Relaxed structures from a DFT study of an adlayer of C2H5 on Rh(111)

They can include metastable forms and reference structures, such as a clean host or a free molecule. Learned potentials proposed many of the starting structures, and made any amorphous part.

A slab (C8H20Rh64), relaxed in rev-vdW-DF2 with the first 32 atoms held:
92
Lattice="10.7803 0 0 -5.3901 9.336 0 0 0 25" pbc="T T F"
Rh 0 1.556 6
Rh 2.695 1.556 6
Rh 5.39 1.556 6
Rh 8.085 1.556 6
Rh -1.347 3.89 6
Rh 1.347 3.89 6
Rh 4.043 3.89 6
Rh 6.738 3.89 6
Rh -2.695 6.224 6
Rh 0 6.224 6
Rh 2.695 6.224 6
Rh 5.39 6.224 6
Rh -4.043 8.558 6
Rh -1.348 8.558 6
Rh 1.348 8.558 6
Rh 4.043 8.558 6
Rh 1.347 0.778 8.2
Rh 4.043 0.778 8.2
Rh 6.738 0.778 8.2
Rh 9.433 0.778 8.2
Rh 0 3.112 8.2
Rh 2.695 3.112 8.2
Rh 5.39 3.112 8.2
Rh 8.085 3.112 8.2
Rh -1.347 5.446 8.2
Rh 1.347 5.446 8.2
Rh 4.043 5.446 8.2
Rh 6.738 5.446 8.2
Rh -2.695 7.78 8.2
Rh 0 7.78 8.2
Rh 2.695 7.78 8.2
Rh 5.39 7.78 8.2
Rh 2.686 0.006 10.36
Rh 5.386 0.009 10.376
Rh 1.343 2.343 10.376
Rh 4.045 2.333 10.373
Rh 6.727 2.33 10.376
Rh 9.423 2.34 10.359
Rh -2.7 4.677 10.376
Rh 0.003 4.667 10.373
Rh 2.684 4.664 10.376
Rh 5.381 4.675 10.359
Rh -4.04 7.001 10.373
Rh -1.358 6.998 10.377
Rh 1.338 7.008 10.36
Rh 4.038 7.011 10.376
Rh 2.698 9.335 10.373
Rh 5.379 9.332 10.376
Rh -0.013 1.568 12.52
Rh 2.683 1.568 12.518
Rh 8.074 1.566 12.52
Rh -1.359 3.902 12.518
Rh 4.031 3.9 12.52
Rh 6.724 3.902 12.52
Rh -0.011 6.234 12.52
Rh 2.682 6.236 12.521
Rh 5.378 6.236 12.518
Rh -4.054 8.568 12.52
Rh -1.361 8.57 12.52
Rh 1.336 8.57 12.518
Rh 5.373 1.575 12.687
Rh 1.331 3.908 12.686
Rh -2.712 6.242 12.687
Rh 4.026 8.576 12.687
C 5.299 1.617 14.779
C 1.26 3.948 14.779
C -2.781 6.283 14.78
C 3.957 8.617 14.779
H 4.317 1.195 15.049
H 6.081 0.901 15.088
H -0.254 1.091 15.124
H 8.763 1.358 15.142
H 2.039 3.229 15.086
H 6.477 3.427 15.125
H 0.276 3.53 15.05
H 4.714 3.694 15.136
H -2.002 5.564 15.086
H 2.444 5.755 15.12
H 7.015 5.866 15.051
H 0.682 6.027 15.139
H 4.739 7.901 15.086
H -1.597 8.09 15.12
H 2.975 8.196 15.05
H -3.359 8.363 15.141
C 9.559 0.64 15.416
C 5.508 2.977 15.415
C 1.475 5.308 15.414
C -2.566 7.643 15.415
H 9.561 0.559 16.521
H 5.506 2.898 16.52
H 1.478 5.228 16.519
H -2.562 7.563 16.52

A slab (C8H20Rh64), relaxed in rev-vdW-DF2 with the first 32 atoms held:
92
Lattice="10.7803 0 0 -5.3901 9.336 0 0 0 25" pbc="T T F"
Rh 0 1.556 6
Rh 2.695 1.556 6
Rh 5.39 1.556 6
Rh 8.085 1.556 6
Rh -1.347 3.89 6
Rh 1.347 3.89 6
Rh 4.043 3.89 6
Rh 6.738 3.89 6
Rh -2.695 6.224 6
Rh 0 6.224 6
Rh 2.695 6.224 6
Rh 5.39 6.224 6
Rh -4.043 8.558 6
Rh -1.348 8.558 6
Rh 1.348 8.558 6
Rh 4.043 8.558 6
Rh 1.347 0.778 8.2
Rh 4.043 0.778 8.2
Rh 6.738 0.778 8.2
Rh 9.433 0.778 8.2
Rh 0 3.112 8.2
Rh 2.695 3.112 8.2
Rh 5.39 3.112 8.2
Rh 8.085 3.112 8.2
Rh -1.347 5.446 8.2
Rh 1.347 5.446 8.2
Rh 4.043 5.446 8.2
Rh 6.738 5.446 8.2
Rh -2.695 7.78 8.2
Rh 0 7.78 8.2
Rh 2.695 7.78 8.2
Rh 5.39 7.78 8.2
Rh 2.692 0.004 10.38
Rh 5.382 0 10.374
Rh 8.082 0.001 10.378
Rh 10.772 0 10.377
Rh 1.342 2.341 10.378
Rh 4.041 2.334 10.358
Rh 6.735 2.337 10.378
Rh 9.431 2.336 10.354
Rh -0.005 4.67 10.376
Rh 2.687 4.668 10.378
Rh 5.386 4.668 10.379
Rh 8.076 4.667 10.377
Rh -4.045 7.004 10.355
Rh -1.352 7.008 10.377
Rh 1.344 7.004 10.356
Rh 4.04 7.005 10.377
Rh -0.013 1.567 12.52
Rh 2.688 1.561 12.525
Rh 5.374 1.567 12.519
Rh 8.077 1.566 12.521
Rh -1.352 3.894 12.52
Rh 4.035 3.895 12.524
Rh -2.707 6.233 12.517
Rh -0.001 6.228 12.52
Rh 2.68 6.237 12.521
Rh 5.382 6.233 12.523
Rh -4.05 8.562 12.52
Rh 1.339 8.557 12.522
Rh 1.348 3.894 12.69
Rh 6.733 3.906 12.693
Rh -1.35 8.561 12.682
Rh 4.036 8.573 12.689
C 6.765 3.94 14.788
C 1.349 3.951 14.784
C -1.389 8.505 14.778
C 4.039 8.588 14.784
H 1.37 5.023 15.045
H -1.375 7.433 15.039
H 8.307 1.106 15.095
H 6.04 3.166 15.088
H 0.368 3.543 15.079
H 7.776 3.597 15.067
H 5.455 5.664 15.099
H 3.232 7.892 15.07
H 5.004 8.139 15.071
H -2.371 8.918 15.063
H 5.151 0.985 15.177
H -0.701 1.299 15.177
H 2.494 2.127 15.165
H 3.475 3.616 15.155
H 7.196 6.047 15.181
H 0.734 8.828 15.181
C 9.245 0.616 15.42
C 2.492 3.198 15.438
C 6.441 5.279 15.423
C -0.251 9.25 15.45
H 9.198 0.532 16.524
H 2.417 3.255 16.543
H 6.403 5.189 16.527
H -0.344 9.194 16.553

A slab (C8H20Rh64), relaxed in rev-vdW-DF2 with the first 32 atoms held:
92
Lattice="10.7803 0 0 -5.3901 9.336 0 0 0 25" pbc="T T F"
Rh 0 1.556 6
Rh 2.695 1.556 6
Rh 5.39 1.556 6
Rh 8.085 1.556 6
Rh -1.347 3.89 6
Rh 1.347 3.89 6
Rh 4.043 3.89 6
Rh 6.738 3.89 6
Rh -2.695 6.224 6
Rh 0 6.224 6
Rh 2.695 6.224 6
Rh 5.39 6.224 6
Rh -4.043 8.558 6
Rh -1.348 8.558 6
Rh 1.348 8.558 6
Rh 4.043 8.558 6
Rh 1.347 0.778 8.2
Rh 4.043 0.778 8.2
Rh 6.738 0.778 8.2
Rh 9.433 0.778 8.2
Rh 0 3.112 8.2
Rh 2.695 3.112 8.2
Rh 5.39 3.112 8.2
Rh 8.085 3.112 8.2
Rh -1.347 5.446 8.2
Rh 1.347 5.446 8.2
Rh 4.043 5.446 8.2
Rh 6.738 5.446 8.2
Rh -2.695 7.78 8.2
Rh 0 7.78 8.2
Rh 2.695 7.78 8.2
Rh 5.39 7.78 8.2
Rh 2.69 0.005 10.377
Rh 5.382 0 10.378
Rh 8.082 0 10.378
Rh 10.772 0 10.378
Rh 1.342 2.341 10.377
Rh 4.041 2.335 10.356
Rh 6.735 2.338 10.377
Rh 9.43 2.336 10.355
Rh -0.005 4.673 10.377
Rh 2.687 4.668 10.378
Rh 5.387 4.668 10.378
Rh 8.076 4.668 10.378
Rh -1.353 7.009 10.377
Rh 1.346 7.003 10.356
Rh 4.04 7.006 10.377
Rh 6.735 7.004 10.355
Rh -0.013 1.567 12.521
Rh 2.689 1.56 12.521
Rh 5.377 1.567 12.519
Rh 8.078 1.563 12.522
Rh -1.352 3.892 12.521
Rh 4.037 3.892 12.522
Rh -2.708 6.235 12.521
Rh -0.006 6.228 12.521
Rh 2.682 6.235 12.519
Rh 5.383 6.231 12.522
Rh -4.047 8.56 12.521
Rh 1.342 8.56 12.522
Rh 1.349 3.893 12.691
Rh 6.734 3.903 12.691
Rh -1.346 8.561 12.691
Rh 4.039 8.571 12.691
C 6.761 3.892 14.786
C 1.349 3.951 14.785
C -1.348 8.618 14.785
C 4.065 8.556 14.786
H 4.193 0.342 15.048
H 1.505 5.011 15.048
H 8.219 0.99 15.139
H 6.005 3.14 15.071
H 7.757 3.503 15.059
H 0.322 3.671 15.076
H 5.52 5.659 15.136
H 3.306 7.807 15.07
H 5.058 8.163 15.059
H -2.374 8.332 15.075
H 9.976 1.299 15.201
H 2.262 2 15.159
H 3.413 3.364 15.189
H 7.276 5.973 15.201
H -0.424 6.671 15.158
H 0.718 8.041 15.192
C 9.192 0.561 15.445
C 2.382 3.061 15.447
C 6.494 5.232 15.443
C -0.311 7.732 15.448
H 9.167 0.456 16.548
H 6.468 5.128 16.546
H 2.291 3.11 16.551
H -0.404 7.779 16.551

A slab (C8H20Rh64), relaxed in rev-vdW-DF2 with the first 32 atoms held:
92
Lattice="10.7803 0 0 -5.3901 9.336 0 0 0 25" pbc="T T F"
Rh 0 1.556 6
Rh 2.695 1.556 6
Rh 5.39 1.556 6
Rh 8.085 1.556 6
Rh -1.347 3.89 6
Rh 1.347 3.89 6
Rh 4.043 3.89 6
Rh 6.738 3.89 6
Rh -2.695 6.224 6
Rh 0 6.224 6
Rh 2.695 6.224 6
Rh 5.39 6.224 6
Rh -4.043 8.558 6
Rh -1.348 8.558 6
Rh 1.348 8.558 6
Rh 4.043 8.558 6
Rh 1.347 0.778 8.2
Rh 4.043 0.778 8.2
Rh 6.738 0.778 8.2
Rh 9.433 0.778 8.2
Rh 0 3.112 8.2
Rh 2.695 3.112 8.2
Rh 5.39 3.112 8.2
Rh 8.085 3.112 8.2
Rh -1.347 5.446 8.2
Rh 1.347 5.446 8.2
Rh 4.043 5.446 8.2
Rh 6.738 5.446 8.2
Rh -2.695 7.78 8.2
Rh 0 7.78 8.2
Rh 2.695 7.78 8.2
Rh 5.39 7.78 8.2
Rh 2.69 0.005 10.377
Rh 5.382 0 10.378
Rh 8.083 0 10.378
Rh 10.772 0 10.378
Rh 1.342 2.342 10.377
Rh 4.041 2.335 10.356
Rh 6.735 2.338 10.377
Rh 9.43 2.336 10.355
Rh -0.005 4.673 10.377
Rh 2.687 4.668 10.378
Rh 5.387 4.668 10.378
Rh 8.077 4.668 10.378
Rh -1.353 7.01 10.377
Rh 1.346 7.003 10.356
Rh 4.04 7.006 10.377
Rh 6.735 7.004 10.355
Rh -0.013 1.567 12.52
Rh 2.69 1.56 12.521
Rh 5.378 1.568 12.519
Rh 8.078 1.564 12.522
Rh -1.351 3.892 12.52
Rh 4.038 3.893 12.523
Rh -2.707 6.235 12.521
Rh -0.005 6.228 12.521
Rh 2.683 6.235 12.519
Rh 5.383 6.232 12.522
Rh -4.047 8.561 12.521
Rh 1.343 8.56 12.522
Rh 1.35 3.893 12.69
Rh 6.735 3.905 12.691
Rh -1.344 8.562 12.69
Rh 4.039 8.572 12.691
C 1.351 3.94 14.785
C 6.776 3.908 14.785
C -1.333 8.619 14.784
C 4.065 8.565 14.787
H 4.221 0.342 15.047
H 8.146 0.947 15.129
H 2.288 1.997 15.146
H 5.995 3.187 15.08
H 7.758 3.484 15.056
H 0.328 3.647 15.075
H 1.496 5 15.052
H 5.601 5.719 15.134
H 3.34 7.783 15.071
H 5.076 8.217 15.061
H -2.36 8.344 15.079
H 9.888 1.327 15.206
H 3.422 3.375 15.186
H -3.414 5.974 15.173
H -0.425 6.663 15.15
H 0.73 8.023 15.182
C 9.133 0.558 15.443
C 2.395 3.058 15.442
C 6.563 5.262 15.433
C -0.301 7.723 15.441
H 9.102 0.452 16.545
H 2.303 3.098 16.545
H 6.549 5.17 16.537
H -0.389 7.769 16.545

A slab (C10H25Rh64), relaxed in rev-vdW-DF2 with the first 32 atoms held:
99
Lattice="10.7803 0 0 -5.3901 9.336 0 0 0 25" pbc="T T F"
Rh 0 1.556 6
Rh 2.695 1.556 6
Rh 5.39 1.556 6
Rh 8.085 1.556 6
Rh -1.347 3.89 6
Rh 1.347 3.89 6
Rh 4.043 3.89 6
Rh 6.738 3.89 6
Rh -2.695 6.224 6
Rh 0 6.224 6
Rh 2.695 6.224 6
Rh 5.39 6.224 6
Rh -4.043 8.558 6
Rh -1.348 8.558 6
Rh 1.348 8.558 6
Rh 4.043 8.558 6
Rh 1.347 0.778 8.2
Rh 4.043 0.778 8.2
Rh 6.738 0.778 8.2
Rh 9.433 0.778 8.2
Rh 0 3.112 8.2
Rh 2.695 3.112 8.2
Rh 5.39 3.112 8.2
Rh 8.085 3.112 8.2
Rh -1.347 5.446 8.2
Rh 1.347 5.446 8.2
Rh 4.043 5.446 8.2
Rh 6.738 5.446 8.2
Rh -2.695 7.78 8.2
Rh 0 7.78 8.2
Rh 2.695 7.78 8.2
Rh 5.39 7.78 8.2
Rh 10.772 0.005 10.388
Rh 1.326 2.327 10.379
Rh 4.034 2.332 10.352
Rh 6.735 2.338 10.375
Rh 9.434 2.331 10.372
Rh -0.015 4.686 10.37
Rh 2.692 4.672 10.354
Rh 5.393 4.671 10.366
Rh 8.078 4.668 10.377
Rh -4.044 7.01 10.357
Rh -1.35 7.008 10.39
Rh 1.329 7.003 10.369
Rh 4.035 7.02 10.377
Rh -2.699 9.329 10.379
Rh -0.006 9.331 10.375
Rh 2.692 9.334 10.376
Rh 2.675 1.568 12.52
Rh 5.365 1.567 12.511
Rh 8.059 1.56 12.515
Rh -1.375 3.902 12.507
Rh 1.355 3.894 12.505
Rh 4.036 3.887 12.508
Rh -2.713 6.233 12.514
Rh 2.694 6.221 12.504
Rh 5.386 6.227 12.513
Rh -4.075 8.571 12.524
Rh 1.32 8.56 12.524
Rh -0.029 1.588 12.68
Rh 6.714 3.897 12.684
Rh 0.014 6.207 12.679
Rh -1.386 8.582 12.675
Rh 4.008 8.555 12.673
C -0.34 2.121 14.695
H -0.531 3.211 14.746
C -1.674 8.882 14.735
C 6.741 3.827 14.779
C 0.106 5.924 14.757
C 3.825 8.293 14.752
H 3.415 0.598 14.883
H 1.571 4.292 14.873
H 3.967 7.217 14.941
H 1.639 8.325 14.871
H 9.504 1.627 14.991
H 6.642 2.759 15.036
H -0.782 5.321 15.013
H -3.691 8.079 14.984
H 7.754 4.158 15.066
H 2.261 5.908 15.118
H 4.656 4.312 15.208
H 5.743 5.726 15.191
H -2.408 6.882 15.248
H -0.039 6.929 15.174
H -0.661 8.775 15.155
H 4.694 8.822 15.166
H 7.795 0.537 15.297
H 1.758 2.193 15.319
C 1.367 5.291 15.309
C -2.67 7.943 15.391
C 2.525 8.78 15.364
C 5.673 4.658 15.465
C 0.801 1.742 15.625
H 0.947 0.655 15.672
H 1.293 5.144 16.406
H 2.459 8.502 16.435
H -2.731 8.127 16.482
H 5.776 4.596 16.567
H 0.585 2.091 16.654

A slab (C10H25Rh64), relaxed in rev-vdW-DF2 with the first 32 atoms held:
99
Lattice="10.7803 0 0 -5.3901 9.336 0 0 0 25" pbc="T T F"
Rh 0 1.556 6
Rh 2.695 1.556 6
Rh 5.39 1.556 6
Rh 8.085 1.556 6
Rh -1.347 3.89 6
Rh 1.347 3.89 6
Rh 4.043 3.89 6
Rh 6.738 3.89 6
Rh -2.695 6.224 6
Rh 0 6.224 6
Rh 2.695 6.224 6
Rh 5.39 6.224 6
Rh -4.043 8.558 6
Rh -1.348 8.558 6
Rh 1.348 8.558 6
Rh 4.043 8.558 6
Rh 1.347 0.778 8.2
Rh 4.043 0.778 8.2
Rh 6.738 0.778 8.2
Rh 9.433 0.778 8.2
Rh 0 3.112 8.2
Rh 2.695 3.112 8.2
Rh 5.39 3.112 8.2
Rh 8.085 3.112 8.2
Rh -1.347 5.446 8.2
Rh 1.347 5.446 8.2
Rh 4.043 5.446 8.2
Rh 6.738 5.446 8.2
Rh -2.695 7.78 8.2
Rh 0 7.78 8.2
Rh 2.695 7.78 8.2
Rh 5.39 7.78 8.2
Rh 10.772 0.005 10.388
Rh -1.345 2.33 10.372
Rh 1.326 2.327 10.378
Rh 4.034 2.331 10.351
Rh 6.737 2.34 10.376
Rh -0.015 4.687 10.37
Rh 2.693 4.671 10.355
Rh 5.394 4.671 10.369
Rh 8.079 4.669 10.374
Rh -4.044 7.011 10.355
Rh -1.35 7.008 10.389
Rh 1.33 7.003 10.369
Rh 4.035 7.021 10.377
Rh -2.698 9.329 10.378
Rh -0.005 9.333 10.376
Rh 2.691 9.335 10.377
Rh 2.674 1.567 12.517
Rh 5.37 1.566 12.511
Rh 8.061 1.561 12.518
Rh -1.378 3.901 12.507
Rh 1.354 3.894 12.505
Rh 4.036 3.892 12.508
Rh -2.715 6.232 12.511
Rh 2.692 6.222 12.504
Rh 5.384 6.226 12.513
Rh -4.074 8.569 12.522
Rh 1.321 8.558 12.524
Rh -0.027 1.587 12.679
Rh 6.71 3.894 12.692
Rh 0.013 6.206 12.679
Rh -1.385 8.581 12.675
Rh 4.01 8.554 12.672
C -0.323 2.108 14.699
C -1.672 8.876 14.736
H -0.522 3.196 14.755
C 6.694 3.919 14.785
C 0.107 5.916 14.757
C 3.871 8.269 14.752
H 3.41 0.589 14.884
H 1.57 4.281 14.86
H 4.033 7.192 14.931
H 1.688 8.272 14.912
H 9.527 1.603 14.997
H -0.783 5.315 15.01
H -3.681 8.051 14.986
H 5.553 2.087 15.146
H 7.675 3.506 15.078
H 6.671 4.986 15.064
H 2.262 5.893 15.126
H 4.569 3.573 15.165
H -0.034 6.921 15.176
H -0.657 8.775 15.154
H 4.74 8.807 15.155
H 7.83 0.495 15.316
H 1.778 2.192 15.312
C 1.366 5.276 15.306
H -2.383 6.873 15.262
C 5.556 3.155 15.436
C -2.659 7.931 15.395
C 2.575 8.74 15.387
C 0.826 1.734 15.621
H 0.98 0.647 15.662
H 1.286 5.117 16.4
H 5.639 3.194 16.54
H -2.723 8.123 16.485
H 2.534 8.467 16.461
H 0.614 2.076 16.653

A slab (C10H25Rh64), relaxed in rev-vdW-DF2 with the first 32 atoms held:
99
Lattice="10.7803 0 0 -5.3901 9.336 0 0 0 25" pbc="T T F"
Rh 0 1.556 6
Rh 2.695 1.556 6
Rh 5.39 1.556 6
Rh 8.085 1.556 6
Rh -1.347 3.89 6
Rh 1.347 3.89 6
Rh 4.043 3.89 6
Rh 6.738 3.89 6
Rh -2.695 6.224 6
Rh 0 6.224 6
Rh 2.695 6.224 6
Rh 5.39 6.224 6
Rh -4.043 8.558 6
Rh -1.348 8.558 6
Rh 1.348 8.558 6
Rh 4.043 8.558 6
Rh 1.347 0.778 8.2
Rh 4.043 0.778 8.2
Rh 6.738 0.778 8.2
Rh 9.433 0.778 8.2
Rh 0 3.112 8.2
Rh 2.695 3.112 8.2
Rh 5.39 3.112 8.2
Rh 8.085 3.112 8.2
Rh -1.347 5.446 8.2
Rh 1.347 5.446 8.2
Rh 4.043 5.446 8.2
Rh 6.738 5.446 8.2
Rh -2.695 7.78 8.2
Rh 0 7.78 8.2
Rh 2.695 7.78 8.2
Rh 5.39 7.78 8.2
Rh 10.774 0.002 10.349
Rh 2.696 0.007 10.365
Rh 5.388 0.016 10.37
Rh 8.076 0.01 10.377
Rh 1.348 2.34 10.369
Rh 4.047 2.331 10.391
Rh 6.727 2.329 10.397
Rh 9.427 2.328 10.403
Rh -0.006 4.683 10.376
Rh 2.695 4.671 10.355
Rh 5.389 4.667 10.369
Rh 8.08 4.663 10.354
Rh -1.349 7.01 10.381
Rh 1.333 7.013 10.377
Rh 4.037 7.006 10.374
Rh 6.728 7.001 10.362
Rh -0.007 1.572 12.547
Rh -1.371 3.917 12.52
Rh 1.334 3.942 12.514
Rh 4.024 3.911 12.51
Rh 6.737 3.895 12.514
Rh -2.705 6.228 12.518
Rh 2.687 6.239 12.517
Rh -4.055 8.527 12.488
Rh -1.363 8.577 12.522
Rh 1.328 8.583 12.52
Rh 4.037 8.551 12.511
Rh 2.627 1.578 12.651
Rh 5.34 1.566 12.668
Rh 8.094 1.552 12.695
Rh 5.388 6.221 12.684
Rh -0.006 6.252 12.695
H 0.38 1.337 14.397
C 1.501 1.602 14.455
C 5.088 1.934 14.721
C 8.375 1.407 14.774
H 4.272 2.669 14.817
H 1.253 3.754 14.832
C 5.357 6.185 14.78
C -0.026 6.334 14.792
H 9.206 0.702 14.948
H 1.891 0.702 14.961
H 6.013 2.442 15.027
H 5.098 5.147 15.049
H 7.461 0.918 15.136
H -1.266 3.248 15.078
H -0.423 5.356 15.108
H 2.092 5.899 15.147
H -3.265 6.02 15.118
H 4.515 6.836 15.07
H -0.774 7.099 15.055
H 3.925 0.152 15.232
H 1.694 7.629 15.18
H -3.898 7.68 15.238
C 1.6 2.833 15.346
H 7.777 3.427 15.377
C 1.315 6.627 15.443
C 6.648 6.622 15.45
C 8.624 2.73 15.478
H 0.271 9.329 15.54
C 4.821 0.701 15.567
H 2.63 3.016 15.682
H 0.967 2.721 16.245
H 6.577 6.51 16.55
H 1.233 6.582 16.548
H 4.662 0.984 16.626
H 8.798 2.574 16.562

A slab (C10H25Rh64), relaxed in rev-vdW-DF2 with the first 32 atoms held:
99
Lattice="10.7803 0 0 -5.3901 9.336 0 0 0 25" pbc="T T F"
Rh 0 1.556 6
Rh 2.695 1.556 6
Rh 5.39 1.556 6
Rh 8.085 1.556 6
Rh -1.347 3.89 6
Rh 1.347 3.89 6
Rh 4.043 3.89 6
Rh 6.738 3.89 6
Rh -2.695 6.224 6
Rh 0 6.224 6
Rh 2.695 6.224 6
Rh 5.39 6.224 6
Rh -4.043 8.558 6
Rh -1.348 8.558 6
Rh 1.348 8.558 6
Rh 4.043 8.558 6
Rh 1.347 0.778 8.2
Rh 4.043 0.778 8.2
Rh 6.738 0.778 8.2
Rh 9.433 0.778 8.2
Rh 0 3.112 8.2
Rh 2.695 3.112 8.2
Rh 5.39 3.112 8.2
Rh 8.085 3.112 8.2
Rh -1.347 5.446 8.2
Rh 1.347 5.446 8.2
Rh 4.043 5.446 8.2
Rh 6.738 5.446 8.2
Rh -2.695 7.78 8.2
Rh 0 7.78 8.2
Rh 2.695 7.78 8.2
Rh 5.39 7.78 8.2
Rh -0.008 0.016 10.369
Rh 2.687 0.002 10.363
Rh 5.391 0.011 10.361
Rh 8.081 0.009 10.378
Rh 1.333 2.329 10.393
Rh 4.053 2.341 10.37
Rh 6.736 2.331 10.392
Rh 9.422 2.326 10.396
Rh -0.008 4.672 10.365
Rh 2.688 4.672 10.353
Rh 5.394 4.684 10.37
Rh 8.082 4.658 10.354
Rh -1.349 7.005 10.375
Rh 1.336 7.007 10.374
Rh 4.039 7.015 10.382
Rh 6.722 7.008 10.372
Rh -1.372 3.901 12.507
Rh 1.348 3.909 12.506
Rh 4.029 3.945 12.499
Rh 6.715 3.899 12.52
Rh -2.708 6.22 12.515
Rh 2.693 6.241 12.524
Rh -1.355 8.521 12.509
Rh -4.063 8.563 12.511
Rh 1.335 8.558 12.515
Rh 4.039 8.586 12.525
Rh 5.33 1.549 12.636
Rh 2.699 1.575 12.552
Rh 0.007 1.574 12.671
Rh 8.033 1.562 12.686
Rh 0.001 6.213 12.682
Rh 5.392 6.243 12.691
H 3.138 1.815 14.434
C 4.239 1.497 14.46
C 0.297 2.024 14.708
C 7.782 1.542 14.772
H 1.131 2.747 14.804
C 0.064 6.034 14.772
C 5.359 6.209 14.788
H -1.559 8.7 14.786
H 6.939 0.867 14.971
H 4.699 2.36 14.974
H -0.615 2.552 15.016
H 6.686 3.419 15.008
H -0.137 4.972 14.994
H 2.232 5.91 15.031
H 8.693 1.047 15.137
H 4.949 5.218 15.05
H -3.301 5.756 15.096
H -0.793 6.623 15.132
H 4.619 6.971 15.083
H 1.573 7.551 15.242
C 4.313 0.228 15.297
H 1.483 0.287 15.278
H 8.427 3.563 15.317
H -3.717 7.474 15.282
C 7.562 2.89 15.431
C 1.364 6.482 15.416
H 10.52 0.059 15.492
C 6.7 6.451 15.457
H -0.043 9.273 15.524
C 0.554 0.798 15.568
H 3.776 0.353 16.256
H 7.375 2.776 16.518
H 1.337 6.319 16.512
H 0.647 1.083 16.634
H 6.624 6.308 16.554

A slab (C12H30Rh64), relaxed in rev-vdW-DF2 with the first 32 atoms held:
106
Lattice="10.7803 0 0 -5.3901 9.336 0 0 0 25" pbc="T T F"
Rh 0 1.556 6
Rh 2.695 1.556 6
Rh 5.39 1.556 6
Rh 8.085 1.556 6
Rh -1.347 3.89 6
Rh 1.347 3.89 6
Rh 4.043 3.89 6
Rh 6.738 3.89 6
Rh -2.695 6.224 6
Rh 0 6.224 6
Rh 2.695 6.224 6
Rh 5.39 6.224 6
Rh -4.043 8.558 6
Rh -1.348 8.558 6
Rh 1.348 8.558 6
Rh 4.043 8.558 6
Rh 1.347 0.778 8.2
Rh 4.043 0.778 8.2
Rh 6.738 0.778 8.2
Rh 9.433 0.778 8.2
Rh 0 3.112 8.2
Rh 2.695 3.112 8.2
Rh 5.39 3.112 8.2
Rh 8.085 3.112 8.2
Rh -1.347 5.446 8.2
Rh 1.347 5.446 8.2
Rh 4.043 5.446 8.2
Rh 6.738 5.446 8.2
Rh -2.695 7.78 8.2
Rh 0 7.78 8.2
Rh 2.695 7.78 8.2
Rh 5.39 7.78 8.2
Rh -0.003 4.679 10.344
Rh 5.387 4.679 10.344
Rh 1.334 2.325 10.355
Rh 4.034 2.321 10.368
Rh 6.724 2.325 10.355
Rh 9.424 2.321 10.368
Rh -2.691 4.672 10.388
Rh 2.699 4.672 10.388
Rh -4.043 7.012 10.389
Rh -1.356 7.004 10.368
Rh 1.347 7.012 10.388
Rh 4.035 7.004 10.368
Rh -2.702 9.32 10.379
Rh -0.005 9.332 10.394
Rh 2.688 9.32 10.379
Rh 5.385 9.332 10.394
Rh 2.615 1.545 12.514
Rh 8.005 1.545 12.514
Rh -1.374 3.884 12.544
Rh 1.346 3.906 12.48
Rh 4.015 3.884 12.544
Rh 6.736 3.906 12.48
Rh 0.002 6.2 12.491
Rh 5.392 6.2 12.491
Rh -1.411 8.577 12.533
Rh 3.979 8.577 12.532
Rh -0.071 1.607 12.652
Rh 5.318 1.608 12.652
Rh -2.695 6.207 12.691
Rh 2.695 6.207 12.691
Rh -4.117 8.579 12.666
Rh 1.273 8.579 12.666
H -0.961 3.677 14.402
H 4.429 3.678 14.402
C -0.642 2.571 14.456
C 4.747 2.572 14.456
C 0.351 8.268 14.527
C 5.744 8.269 14.529
H -0.745 8.543 14.522
H 4.649 8.544 14.524
H 0.363 7.178 14.71
H 5.756 7.179 14.711
H 2.741 1.773 14.824
H 8.133 1.771 14.825
C -2.471 6.058 14.775
C 2.919 6.06 14.775
H 0.331 2.674 14.967
H 5.719 2.674 14.968
H -1.423 5.763 14.956
H 3.966 5.765 14.956
H 2.066 4.086 15.135
H 7.455 4.084 15.132
H -2.579 7.093 15.13
H 2.81 7.095 15.129
C 3.721 1.872 15.334
C 9.114 1.87 15.334
H 0.92 5.409 15.409
H 6.311 5.409 15.41
C 1.978 5.12 15.508
C 7.368 5.117 15.508
H 0.918 0.743 15.624
H 6.304 0.743 15.621
H 4.04 0.861 15.617
H 9.434 0.859 15.616
C -4.375 8.99 15.699
C 1.01 8.99 15.697
H -3.302 8.761 15.764
H 2.083 8.76 15.763
H 3.539 2.442 16.265
H 8.932 2.439 16.266
H 2.21 5.099 16.592
H 7.602 5.095 16.591
H -4.837 8.67 16.653
H 0.548 8.671 16.651
